Relaxed point defects in MoSi2N4 (P63/mmc)

Each is one defect in a periodic cell, named by the atoms that it adds and removes. Nearby atoms may have rearranged, and its site needn't be the most stable one. Unless it was free, the lattice is the bulk crystal's, which may come from another functional.

One N vacancy (Mo18N71Si36, charge -3), loosely relaxed in r2SCAN+rVV10:
125
Lattice="8.6762 0 0 4.3381 7.5139 0 0 0 19.6701" pbc="T T T"
N 4.332 0.837 1.388
N 2.891 3.34 1.418
N 5.776 3.34 1.418
N 4.334 5.839 1.421
N 7.224 5.843 1.394
N 10.118 5.84 1.385
N 1.406 0.852 1.542
N 7.259 0.853 1.521
N 8.669 3.295 1.533
Si 2.866 1.662 1.926
Si 5.799 1.658 1.916
Si 4.332 4.171 1.931
Si 7.24 4.157 1.925
Si 10.099 4.156 1.922
Si 5.773 6.694 1.932
Si 8.67 6.676 1.898
Si 11.565 6.699 1.918
Si 8.678 1.658 2.601
N 2.928 1.672 3.647
N 5.739 1.665 3.641
N 10.143 4.206 3.644
N 11.538 6.634 3.642
N 8.668 6.673 3.63
N 4.33 4.166 3.658
N 7.198 4.201 3.65
N 5.794 6.631 3.655
Mo 7.215 2.492 4.824
Mo 10.125 2.514 4.837
Mo 12.99 7.493 4.824
Mo 2.887 0 4.883
Mo 4.334 2.49 4.899
Mo 5.776 4.999 4.903
Mo 8.676 4.999 4.881
Mo 11.557 5.008 4.9
Mo 10.113 7.505 4.881
N 2.894 1.648 6.136
N 5.779 1.65 6.133
N 8.673 1.664 6.058
N 4.331 4.166 6.148
N 7.239 4.174 6.129
N 10.107 4.185 6.138
N 5.795 6.681 6.128
N 8.672 6.674 6.134
N 11.546 6.677 6.133
Si 2.891 1.666 7.843
Si 5.786 1.666 7.842
Si 8.677 1.667 7.78
Si 7.233 4.171 7.838
Si 10.121 4.172 7.845
Si 5.785 6.679 7.835
Si 11.568 6.679 7.842
Si 4.338 4.172 7.86
Si 8.676 6.677 7.853
N 1.44 0.838 8.351
N 4.341 0.835 8.382
N 7.241 0.839 8.351
N 2.892 3.338 8.377
N 5.789 3.338 8.373
N 8.678 3.33 8.351
N 4.341 5.846 8.371
N 7.232 5.843 8.376
N 10.124 5.845 8.382
N 2.892 1.671 11.31
N 5.785 1.671 11.31
N 8.676 1.671 11.312
N 4.339 4.176 11.309
N 7.231 4.176 11.31
N 10.122 4.176 11.31
N 5.784 6.681 11.31
N 8.676 6.681 11.311
N 11.569 6.681 11.31
Si 1.448 0.839 11.795
Si 4.34 0.838 11.795
Si 7.233 0.839 11.796
Si 2.894 3.343 11.795
Si 5.787 3.343 11.795
Si 8.678 3.342 11.795
Si 4.34 5.848 11.795
Si 7.232 5.848 11.795
Si 10.125 5.848 11.795
N 1.45 0.841 13.528
N 4.343 0.841 13.527
N 7.235 0.841 13.528
N 2.896 3.346 13.527
N 5.789 3.346 13.527
N 8.681 3.346 13.528
N 4.343 5.851 13.527
N 7.234 5.851 13.527
N 10.127 5.851 13.528
Mo 0.006 0.008 14.774
Mo 2.898 0.009 14.773
Mo 5.791 0.008 14.774
Mo 1.453 2.513 14.774
Mo 4.345 2.513 14.773
Mo 7.237 2.513 14.774
Mo 2.899 5.017 14.773
Mo 5.791 5.017 14.773
Mo 8.683 5.017 14.773
N 1.452 0.841 16.018
N 4.343 0.842 16.017
N 7.234 0.841 16.019
N 2.897 3.346 16.018
N 5.789 3.346 16.018
N 8.681 3.348 16.018
N 4.343 5.851 16.018
N 7.234 5.851 16.017
N 10.127 5.851 16.017
Si 1.445 0.841 17.757
Si 4.34 0.84 17.755
Si 7.235 0.841 17.76
Si 2.893 3.343 17.755
Si 5.787 3.343 17.755
Si 8.678 3.34 17.758
Si 4.34 5.849 17.755
Si 7.232 5.848 17.754
Si 10.125 5.848 17.755
N 2.891 1.672 18.229
N 5.784 1.672 18.229
N 8.677 1.672 18.222
N 4.338 4.177 18.227
N 7.231 4.177 18.228
N 10.122 4.177 18.229
N 5.784 6.682 18.228
N 8.676 6.682 18.225
N 11.568 6.681 18.229

One N vacancy (Mo18N71Si36, charge -1, atomic moments summing to 1.6 μB), loosely relaxed in r2SCAN+rVV10:
125
Lattice="8.6762 0 0 4.3381 7.5139 0 0 0 19.6701" pbc="T T T"
N 4.338 0.836 1.41
N 2.893 3.341 1.427
N 5.78 3.341 1.429
N 4.337 5.842 1.43
N 7.229 5.844 1.412
N 10.122 5.844 1.41
N 1.413 0.853 1.526
N 7.262 0.854 1.53
N 8.674 3.303 1.526
Si 2.881 1.667 1.93
Si 5.789 1.668 1.931
Si 4.335 4.173 1.933
Si 7.231 4.167 1.932
Si 10.114 4.167 1.929
Si 5.778 6.685 1.931
Si 8.673 6.678 1.915
Si 11.568 6.685 1.931
Si 8.674 1.669 2.355
N 8.668 6.673 3.646
N 2.908 1.67 3.658
N 5.753 1.67 3.659
N 4.33 4.171 3.663
N 7.204 4.19 3.661
N 10.132 4.188 3.657
N 5.785 6.649 3.661
N 11.555 6.651 3.659
Mo 1.446 2.505 4.875
Mo 4.33 2.499 4.905
Mo 7.207 2.511 4.875
Mo 5.774 5.004 4.911
Mo 8.668 5 4.895
Mo 11.555 5.005 4.906
Mo 4.332 7.49 4.875
Mo 7.222 7.509 4.895
Mo 10.111 7.505 4.895
N 2.885 1.655 6.145
N 5.774 1.653 6.144
N 8.667 1.665 6.093
N 7.231 4.178 6.147
N 10.106 4.175 6.146
N 5.788 6.678 6.146
N 8.668 6.673 6.142
N 11.551 6.679 6.145
N 4.33 4.171 6.153
Si 8.672 1.668 7.824
Si 2.886 1.667 7.868
Si 5.781 1.667 7.867
Si 4.334 4.173 7.877
Si 7.227 4.172 7.869
Si 10.116 4.172 7.869
Si 5.78 6.679 7.868
Si 8.672 6.677 7.871
Si 11.564 6.679 7.867
N 1.438 0.839 8.365
N 4.335 0.835 8.381
N 7.233 0.838 8.364
N 2.889 3.339 8.38
N 5.782 3.339 8.38
N 8.674 3.333 8.366
N 4.336 5.846 8.379
N 7.228 5.844 8.383
N 10.12 5.844 8.382
N 2.893 1.67 11.298
N 5.785 1.67 11.298
N 8.677 1.67 11.3
N 4.339 4.175 11.298
N 7.231 4.175 11.298
N 10.123 4.175 11.298
N 5.785 6.68 11.298
N 8.677 6.679 11.299
N 11.569 6.68 11.298
Si 1.449 0.837 11.78
Si 4.341 0.837 11.78
Si 7.233 0.837 11.78
Si 2.895 3.342 11.78
Si 5.787 3.342 11.78
Si 8.679 3.341 11.78
Si 4.341 5.846 11.78
Si 7.233 5.846 11.78
Si 10.125 5.846 11.78
N 1.453 0.84 13.518
N 4.345 0.841 13.518
N 7.237 0.84 13.518
N 2.899 3.345 13.518
N 5.791 3.345 13.518
N 8.683 3.345 13.518
N 4.345 5.85 13.518
N 7.236 5.849 13.518
N 10.129 5.85 13.518
Mo 0.007 0.007 14.763
Mo 2.9 0.007 14.763
Mo 5.792 0.007 14.763
Mo 1.454 2.511 14.763
Mo 4.346 2.511 14.763
Mo 7.238 2.511 14.763
Mo 2.9 5.016 14.763
Mo 5.791 5.015 14.763
Mo 8.684 5.016 14.763
N 1.454 0.84 16.007
N 4.345 0.841 16.007
N 7.236 0.84 16.007
N 2.898 3.345 16.008
N 5.791 3.345 16.008
N 8.683 3.346 16.006
N 7.237 5.85 16.007
N 10.129 5.85 16.007
N 4.345 5.85 16.008
Si 1.447 0.839 17.747
Si 4.341 0.837 17.747
Si 7.236 0.839 17.748
Si 2.895 3.342 17.748
Si 5.788 3.342 17.748
Si 8.679 3.339 17.747
Si 4.341 5.847 17.748
Si 7.233 5.846 17.746
Si 10.126 5.846 17.747
N 2.893 1.67 18.226
N 5.786 1.67 18.226
N 8.678 1.671 18.217
N 4.339 4.175 18.224
N 7.233 4.175 18.225
N 10.122 4.175 18.226
N 5.786 6.681 18.225
N 8.677 6.68 18.222
N 11.569 6.681 18.226

One Si vacancy (Mo18N72Si35, charge -4), loosely relaxed in r2SCAN+rVV10:
125
Lattice="8.6762 0 0 4.3381 7.5139 0 0 0 19.6701" pbc="T T T"
N 1.636 0.725 1.015
N 7.04 0.725 1.011
N 8.677 3.559 1.014
N 2.888 3.337 1.338
N 5.789 3.336 1.335
N 4.338 5.85 1.334
N 4.337 0.841 1.37
N 7.222 5.839 1.364
N 10.128 5.839 1.369
Si 2.864 1.651 1.766
Si 5.809 1.651 1.761
Si 4.337 4.173 1.772
Si 7.258 4.158 1.761
Si 10.092 4.157 1.765
Si 5.785 6.709 1.762
Si 8.674 6.676 1.791
Si 11.565 6.708 1.761
N 2.844 1.649 3.509
N 5.824 1.651 3.506
N 7.262 4.145 3.506
N 10.082 4.142 3.508
N 4.335 4.17 3.517
N 5.777 6.719 3.506
N 8.673 6.675 3.542
N 11.571 6.72 3.506
N 8.673 1.666 3.592
Mo 4.332 2.499 4.746
Mo 2.888 5.003 4.745
Mo 5.78 5.005 4.745
Mo 5.785 0 4.763
Mo 8.671 0.026 4.769
Mo 7.253 2.484 4.769
Mo 10.091 2.486 4.772
Mo 8.67 5.001 4.766
Mo 7.224 7.51 4.765
N 2.89 1.666 6.01
N 5.778 1.668 6.009
N 4.335 4.17 5.997
N 7.228 4.174 6.01
N 10.119 4.173 6.01
N 5.785 6.675 6.01
N 8.675 6.676 6.017
N 11.563 6.673 6.009
N 8.672 1.665 6.054
Si 2.894 1.669 7.737
Si 5.783 1.669 7.736
Si 4.338 4.174 7.728
Si 7.231 4.176 7.736
Si 10.122 4.176 7.737
Si 5.786 6.678 7.736
Si 8.677 6.679 7.744
Si 11.567 6.678 7.735
Si 8.676 1.669 7.773
N 1.454 0.833 8.247
N 4.34 0.837 8.238
N 7.226 0.833 8.246
N 2.896 3.342 8.229
N 5.785 3.342 8.228
N 8.679 3.347 8.247
N 4.34 5.844 8.228
N 7.232 5.846 8.238
N 10.125 5.846 8.238
N 8.674 1.667 11.329
N 2.894 1.67 11.355
N 5.779 1.669 11.356
N 4.336 4.172 11.363
N 7.224 4.174 11.354
N 10.124 4.174 11.356
N 5.782 6.672 11.354
N 8.674 6.677 11.373
N 11.566 6.673 11.355
Si 1.445 0.835 11.871
Si 4.338 0.836 11.9
Si 7.231 0.835 11.873
Si 2.893 3.339 11.896
Si 5.784 3.339 11.895
Si 8.676 3.338 11.871
Si 4.338 5.843 11.895
Si 7.228 5.843 11.898
Si 10.124 5.843 11.899
N 1.447 0.839 13.576
N 4.343 0.845 13.612
N 7.237 0.84 13.58
N 2.894 3.342 13.608
N 5.788 3.341 13.608
N 8.68 3.34 13.576
N 4.341 5.847 13.607
N 7.226 5.843 13.609
N 10.133 5.844 13.611
Mo 2.876 0.017 14.861
Mo 5.809 0.014 14.859
Mo 8.683 0.034 14.859
Mo 4.343 2.511 14.864
Mo 7.263 2.498 14.86
Mo 10.101 2.493 14.859
Mo 2.9 5.014 14.864
Mo 5.79 5.014 14.863
Mo 8.68 4.988 14.862
N 1.441 0.843 16.055
N 7.247 0.846 16.054
N 4.343 0.855 16.12
N 2.879 3.334 16.113
N 5.804 3.336 16.112
N 8.682 3.333 16.057
N 7.221 5.841 16.122
N 10.14 5.839 16.121
N 4.344 5.865 16.113
Si 4.34 0.843 17.827
Si 2.867 3.325 17.82
Si 5.813 3.325 17.819
Si 7.228 5.844 17.83
Si 10.13 5.843 17.828
Si 4.339 5.877 17.819
N 4.339 4.175 18.296
N 8.678 6.68 18.34
N 2.915 1.683 18.407
N 5.762 1.684 18.403
N 7.207 4.189 18.41
N 10.146 4.188 18.408
N 5.785 6.653 18.41
N 11.569 6.652 18.404
N 8.677 1.67 18.639
Si 1.491 0.812 18.879
Si 7.188 0.811 18.871
Si 8.678 3.391 18.875

One Si vacancy (Mo18N72Si35, charge -3, atomic moments summing to 0.8 μB), loosely relaxed in r2SCAN+rVV10:
125
Lattice="8.6762 0 0 4.3381 7.5139 0 0 0 19.6701" pbc="T T T"
N 1.638 0.724 1.027
N 7.038 0.724 1.027
N 8.676 3.561 1.027
N 2.888 3.336 1.337
N 5.789 3.334 1.334
N 4.337 5.85 1.334
N 4.337 0.842 1.37
N 7.222 5.839 1.365
N 10.128 5.838 1.369
Si 2.867 1.653 1.786
Si 5.804 1.653 1.785
Si 4.337 4.173 1.787
Si 7.253 4.16 1.782
Si 10.096 4.159 1.785
Si 5.785 6.704 1.781
Si 8.674 6.676 1.807
Si 11.565 6.703 1.784
N 2.845 1.65 3.52
N 5.822 1.65 3.52
N 7.263 4.145 3.517
N 10.082 4.14 3.52
N 4.334 4.171 3.527
N 5.776 6.718 3.517
N 11.572 6.719 3.519
N 8.672 1.666 3.6
N 8.672 6.676 3.552
Mo 8.673 0.028 4.782
Mo 4.333 2.5 4.759
Mo 7.253 2.484 4.782
Mo 10.091 2.483 4.784
Mo 5.781 5.004 4.756
Mo 8.672 5.002 4.778
Mo 11.561 5.004 4.758
Mo 7.222 7.511 4.778
Mo 10.122 7.511 4.777
N 2.89 1.666 6.022
N 5.778 1.667 6.02
N 4.334 4.171 6.008
N 7.229 4.174 6.021
N 10.119 4.171 6.022
N 5.784 6.674 6.021
N 8.673 6.676 6.028
N 11.565 6.673 6.02
N 8.671 1.665 6.065
Si 2.894 1.668 7.748
Si 5.783 1.669 7.747
Si 4.339 4.174 7.74
Si 7.231 4.176 7.747
Si 10.122 4.175 7.748
Si 5.786 6.678 7.747
Si 11.567 6.677 7.747
Si 8.676 1.669 7.784
Si 8.677 6.679 7.755
N 2.896 3.342 8.243
N 5.785 3.342 8.243
N 4.34 5.844 8.242
N 1.454 0.833 8.262
N 4.341 0.836 8.253
N 7.226 0.833 8.261
N 8.678 3.347 8.262
N 7.233 5.845 8.252
N 10.125 5.845 8.253
N 8.675 1.669 11.318
N 2.897 1.671 11.353
N 5.777 1.671 11.352
N 4.337 4.173 11.357
N 7.224 4.177 11.351
N 10.126 4.177 11.352
N 5.783 6.672 11.351
N 8.675 6.678 11.378
N 11.566 6.672 11.351
Si 1.446 0.836 11.847
Si 7.232 0.836 11.846
Si 8.677 3.34 11.847
Si 4.339 0.838 11.888
Si 2.894 3.341 11.876
Si 5.783 3.341 11.875
Si 4.339 5.843 11.876
Si 7.228 5.843 11.886
Si 10.125 5.844 11.888
N 1.448 0.839 13.559
N 4.344 0.845 13.611
N 7.24 0.842 13.559
N 2.899 3.345 13.598
N 5.785 3.345 13.597
N 8.679 3.342 13.559
N 4.342 5.843 13.597
N 7.226 5.843 13.608
N 10.133 5.846 13.61
Mo 8.685 0.025 14.84
Mo 7.255 2.503 14.839
Mo 10.109 2.5 14.833
Mo 2.873 0.025 14.855
Mo 5.823 0.025 14.855
Mo 4.344 2.519 14.852
Mo 2.905 5.01 14.853
Mo 5.786 5.012 14.854
Mo 8.686 4.984 14.855
N 1.439 0.843 16.003
N 7.246 0.844 15.998
N 8.679 3.331 16.005
N 4.342 0.857 16.104
N 2.878 3.333 16.093
N 5.804 3.336 16.095
N 7.218 5.838 16.107
N 10.142 5.838 16.104
N 4.344 5.864 16.095
Si 4.339 0.84 17.824
Si 2.858 3.32 17.813
Si 5.819 3.321 17.814
Si 7.228 5.843 17.828
Si 10.127 5.843 17.825
Si 4.339 5.883 17.814
N 4.337 4.173 18.265
N 8.676 6.679 18.322
N 2.903 1.674 18.382
N 5.773 1.674 18.378
N 7.217 4.183 18.39
N 10.133 4.182 18.384
N 5.785 6.663 18.389
N 11.567 6.666 18.379
N 8.674 1.668 18.641
Si 1.492 0.809 18.921
Si 7.185 0.809 18.924
Si 8.676 3.392 18.921

One Mo vacancy (Mo17N72Si36, charge -2, atomic moments summing to 1.8 μB), loosely relaxed in r2SCAN+rVV10:
125
Lattice="8.6762 0 0 4.3381 7.5139 0 0 0 19.6701" pbc="T T T"
N 1.437 0.832 1.448
N 4.334 0.838 1.443
N 7.231 0.834 1.447
N 2.891 3.338 1.443
N 5.779 3.339 1.446
N 8.674 3.348 1.397
N 4.335 5.848 1.446
N 7.234 5.842 1.396
N 10.115 5.843 1.398
Si 7.233 4.178 1.942
Si 10.11 4.179 1.942
Si 8.672 6.67 1.942
Si 2.878 1.663 1.965
Si 5.786 1.663 1.966
Si 8.67 1.678 1.99
Si 4.332 4.182 1.966
Si 5.786 6.672 1.99
Si 11.558 6.675 1.991
N 2.86 1.65 3.684
N 5.793 1.647 3.684
N 8.664 1.775 3.675
N 4.324 4.193 3.685
N 7.227 4.174 3.67
N 10.107 4.177 3.671
N 5.864 6.618 3.674
N 11.48 6.628 3.672
N 8.669 6.667 3.671
Mo 4.324 2.495 4.917
Mo 7.262 2.505 4.917
Mo 10.062 2.503 4.917
Mo 5.799 5.038 4.917
Mo 8.667 5.006 4.917
Mo 11.538 5.045 4.917
Mo 7.195 7.461 4.917
Mo 10.139 7.468 4.917
N 2.86 1.65 6.15
N 5.793 1.647 6.149
N 4.324 4.193 6.148
N 8.665 1.775 6.158
N 7.227 4.174 6.164
N 10.108 4.177 6.163
N 5.865 6.618 6.16
N 11.48 6.628 6.161
N 8.669 6.667 6.163
Si 8.67 1.678 7.843
Si 5.786 6.673 7.844
Si 11.558 6.675 7.842
Si 2.878 1.664 7.868
Si 5.786 1.663 7.867
Si 4.332 4.182 7.867
Si 7.233 4.178 7.892
Si 10.11 4.179 7.892
Si 8.672 6.67 7.892
N 1.437 0.832 8.385
N 4.334 0.838 8.391
N 7.231 0.834 8.386
N 2.891 3.339 8.39
N 5.779 3.339 8.388
N 8.674 3.348 8.437
N 4.335 5.849 8.387
N 7.234 5.842 8.437
N 10.115 5.843 8.436
N 2.892 1.671 11.295
N 5.784 1.671 11.295
N 8.676 1.671 11.296
N 4.338 4.175 11.295
N 7.229 4.175 11.297
N 10.123 4.175 11.297
N 5.783 6.681 11.296
N 8.676 6.682 11.297
N 11.568 6.681 11.296
Si 1.447 0.838 11.764
Si 4.34 0.838 11.765
Si 7.232 0.838 11.763
Si 2.894 3.342 11.765
Si 5.786 3.342 11.766
Si 8.678 3.342 11.762
Si 4.34 5.847 11.763
Si 7.231 5.847 11.762
Si 10.124 5.847 11.762
N 1.451 0.841 13.507
N 4.343 0.842 13.507
N 7.235 0.841 13.506
N 2.898 3.346 13.507
N 5.789 3.346 13.507
N 8.681 3.346 13.506
N 4.343 5.85 13.506
N 7.235 5.851 13.506
N 10.127 5.851 13.506
Mo 0.006 0.007 14.752
Mo 2.898 0.007 14.752
Mo 5.791 0.007 14.752
Mo 1.452 2.512 14.752
Mo 4.344 2.512 14.752
Mo 7.236 2.512 14.752
Mo 2.898 5.017 14.752
Mo 5.79 5.017 14.752
Mo 8.682 5.016 14.752
N 1.451 0.842 15.998
N 4.343 0.842 15.997
N 7.235 0.842 15.998
N 2.898 3.346 15.997
N 5.789 3.346 15.997
N 8.682 3.346 15.998
N 4.343 5.85 15.998
N 7.235 5.851 15.998
N 10.128 5.851 15.998
Si 1.447 0.838 17.74
Si 4.34 0.838 17.739
Si 7.232 0.838 17.741
Si 2.894 3.343 17.739
Si 5.786 3.343 17.739
Si 8.678 3.342 17.742
Si 4.34 5.848 17.741
Si 7.232 5.847 17.742
Si 10.124 5.847 17.742
N 2.892 1.671 18.209
N 5.784 1.671 18.209
N 8.676 1.671 18.208
N 4.338 4.175 18.209
N 7.229 4.175 18.207
N 10.123 4.175 18.207
N 5.784 6.681 18.208
N 8.676 6.682 18.207
N 11.569 6.681 18.208

One Mo vacancy (Mo17N72Si36, charge -1, atomic moments summing to 0.9 μB), loosely relaxed in r2SCAN+rVV10:
125
Lattice="8.6762 0 0 4.3381 7.5139 0 0 0 19.6701" pbc="T T T"
N 8.673 3.344 1.415
N 7.233 5.841 1.412
N 10.109 5.84 1.409
N 1.439 0.832 1.463
N 4.335 0.837 1.454
N 7.23 0.831 1.457
N 2.891 3.34 1.456
N 5.777 3.339 1.461
N 4.333 5.85 1.453
Si 7.231 4.177 1.936
Si 10.11 4.176 1.936
Si 8.67 6.671 1.938
Si 2.882 1.666 1.956
Si 5.786 1.663 1.96
Si 8.669 1.673 1.979
Si 4.332 4.185 1.963
Si 5.783 6.671 1.975
Si 11.553 6.672 1.975
N 5.797 1.643 3.689
N 2.878 1.66 3.684
N 8.66 1.766 3.678
N 4.324 4.214 3.691
N 7.233 4.174 3.673
N 10.106 4.171 3.675
N 5.864 6.605 3.671
N 11.46 6.613 3.666
N 8.665 6.671 3.679
Mo 4.337 2.511 4.917
Mo 7.287 2.506 4.917
Mo 10.076 2.495 4.917
Mo 8.671 5.008 4.917
Mo 5.825 5.065 4.917
Mo 11.521 5.054 4.917
Mo 7.197 7.485 4.917
Mo 10.136 7.467 4.917
N 5.797 1.643 6.144
N 2.878 1.66 6.149
N 4.324 4.214 6.142
N 8.66 1.766 6.155
N 7.233 4.174 6.16
N 10.106 4.171 6.158
N 5.865 6.605 6.162
N 11.46 6.613 6.167
N 8.665 6.671 6.154
Si 2.882 1.666 7.877
Si 5.786 1.663 7.873
Si 8.669 1.673 7.854
Si 4.332 4.185 7.871
Si 7.232 4.177 7.897
Si 10.11 4.176 7.897
Si 5.784 6.671 7.858
Si 8.67 6.671 7.896
Si 11.553 6.672 7.858
N 1.439 0.832 8.37
N 4.335 0.837 8.379
N 7.23 0.831 8.376
N 2.891 3.34 8.377
N 5.777 3.339 8.372
N 8.673 3.344 8.418
N 7.233 5.841 8.422
N 10.109 5.84 8.424
N 4.333 5.85 8.38
N 2.891 1.671 11.288
N 5.783 1.671 11.288
N 8.675 1.67 11.289
N 4.337 4.175 11.288
N 7.229 4.175 11.29
N 10.122 4.175 11.29
N 5.783 6.68 11.289
N 8.675 6.681 11.29
N 11.568 6.68 11.29
Si 1.447 0.837 11.768
Si 4.339 0.838 11.769
Si 7.232 0.837 11.768
Si 2.893 3.342 11.769
Si 5.785 3.342 11.769
Si 8.677 3.342 11.767
Si 4.339 5.847 11.768
Si 7.231 5.847 11.767
Si 10.123 5.847 11.767
N 1.451 0.841 13.507
N 4.343 0.842 13.508
N 7.235 0.841 13.507
N 2.897 3.345 13.507
N 5.789 3.346 13.507
N 8.681 3.345 13.507
N 4.343 5.85 13.507
N 7.235 5.85 13.507
N 10.127 5.85 13.507
Mo 0.005 0.007 14.752
Mo 2.898 0.007 14.752
Mo 5.79 0.007 14.752
Mo 1.452 2.512 14.752
Mo 4.344 2.512 14.752
Mo 7.236 2.512 14.752
Mo 2.898 5.016 14.752
Mo 5.79 5.016 14.752
Mo 8.682 5.016 14.752
N 1.451 0.841 15.997
N 4.343 0.842 15.997
N 7.235 0.841 15.997
N 2.897 3.345 15.997
N 5.789 3.346 15.997
N 8.681 3.345 15.997
N 4.343 5.85 15.997
N 7.235 5.85 15.997
N 10.127 5.85 15.997
Si 1.447 0.837 17.736
Si 4.339 0.838 17.735
Si 7.232 0.837 17.736
Si 2.893 3.342 17.735
Si 5.785 3.342 17.735
Si 8.677 3.342 17.737
Si 4.339 5.847 17.736
Si 7.231 5.847 17.737
Si 10.124 5.847 17.737
N 2.891 1.671 18.216
N 5.783 1.671 18.216
N 8.676 1.671 18.215
N 4.338 4.175 18.216
N 7.229 4.175 18.214
N 10.122 4.175 18.214
N 5.783 6.68 18.215
N 8.675 6.681 18.214
N 11.568 6.68 18.215

One interstitial N atom (Mo18N73Si36, charge +1), loosely relaxed in r2SCAN+rVV10:
127
Lattice="8.6762 0 0 4.3381 7.5139 0 0 0 19.6701" pbc="T T T"
Si 5.856 6.637 0.739
N 1.559 0.847 1.097
N 4.383 5.741 1.1
N 7.291 5.811 1.293
N 4.395 0.811 1.405
N 2.925 3.322 1.411
N 5.832 3.304 1.404
N 7.283 0.804 1.451
N 8.729 3.269 1.472
N 10.209 5.835 1.482
Si 2.928 1.634 1.828
Si 4.385 4.159 1.828
Si 5.841 1.635 1.901
Si 7.271 4.139 1.889
Si 10.154 4.153 1.915
Si 8.724 6.659 1.893
Si 8.787 1.511 1.983
Si 11.755 6.66 1.984
N 4.741 7.29 2.912
N 2.794 1.672 3.589
N 5.739 1.69 3.647
N 7.173 4.227 3.637
N 4.282 4.251 3.592
N 8.597 6.691 3.641
N 8.597 1.828 3.723
N 10.078 4.189 3.671
N 5.684 6.74 3.669
N 11.388 6.658 3.721
Mo 2.817 0.041 4.881
Mo 5.681 0.016 4.904
Mo 8.562 0.057 4.929
Mo 4.262 2.542 4.852
Mo 10.061 2.55 4.91
Mo 7.154 2.575 4.903
Mo 5.709 5.043 4.88
Mo 8.608 5.041 4.897
Mo 11.486 5.028 4.908
N 2.837 1.699 6.122
N 5.703 1.71 6.127
N 4.277 4.205 6.122
N 7.155 4.221 6.142
N 5.709 6.717 6.142
N 8.589 6.706 6.139
N 8.596 1.732 6.157
N 10.056 4.203 6.155
N 11.469 6.709 6.156
Si 2.833 1.703 7.868
Si 5.718 1.706 7.868
Si 8.611 1.711 7.901
Si 4.278 4.208 7.867
Si 7.165 4.213 7.884
Si 10.06 4.208 7.892
Si 5.72 6.715 7.883
Si 8.608 6.714 7.882
Si 11.499 6.714 7.9
N 1.387 0.875 8.363
N 4.278 0.871 8.362
N 7.165 0.874 8.372
N 2.836 3.373 8.357
N 5.722 3.376 8.362
N 8.613 3.382 8.379
N 4.275 5.878 8.364
N 7.166 5.883 8.372
N 10.055 5.88 8.375
N 2.908 1.661 11.332
N 5.801 1.66 11.327
N 8.694 1.661 11.331
N 4.354 4.166 11.332
N 7.248 4.165 11.331
N 10.139 4.165 11.329
N 5.801 6.67 11.335
N 8.694 6.668 11.331
N 11.586 6.668 11.33
Si 1.465 0.827 11.822
Si 4.357 0.827 11.814
Si 7.249 0.827 11.815
Si 2.911 3.332 11.819
Si 5.803 3.331 11.814
Si 8.696 3.332 11.819
Si 4.357 5.836 11.821
Si 7.25 5.836 11.82
Si 10.142 5.835 11.818
N 1.475 0.827 13.563
N 4.365 0.827 13.553
N 7.26 0.824 13.554
N 2.914 3.333 13.561
N 5.813 3.332 13.553
N 8.709 3.334 13.561
N 4.365 5.837 13.562
N 7.258 5.834 13.561
N 10.153 5.829 13.56
Mo 1.474 2.493 14.811
Mo 4.369 2.499 14.796
Mo 7.263 2.494 14.796
Mo 2.927 5.001 14.811
Mo 5.811 4.998 14.799
Mo 8.707 5.004 14.809
Mo 4.369 7.508 14.803
Mo 7.263 7.505 14.8
Mo 10.151 7.504 14.796
N 4.372 0.825 16.035
N 7.258 0.825 16.037
N 2.922 3.328 16.044
N 5.819 3.327 16.035
N 8.703 3.329 16.049
N 10.153 5.836 16.048
N 1.478 0.791 16.07
N 7.233 5.847 16.059
N 4.399 5.851 16.069
Si 4.38 0.822 17.762
Si 7.258 0.821 17.767
Si 1.482 0.865 17.789
Si 2.924 3.323 17.776
Si 5.818 3.312 17.763
Si 8.711 3.321 17.784
Si 4.332 5.8 17.787
Si 7.307 5.801 17.765
Si 10.158 5.826 17.782
N 5.817 1.65 18.259
N 8.699 1.65 18.265
N 2.938 1.654 18.254
N 4.374 4.141 18.253
N 7.258 4.151 18.27
N 10.154 4.156 18.269
N 8.709 6.665 18.266
N 11.597 6.668 18.262
N 5.83 6.65 18.467
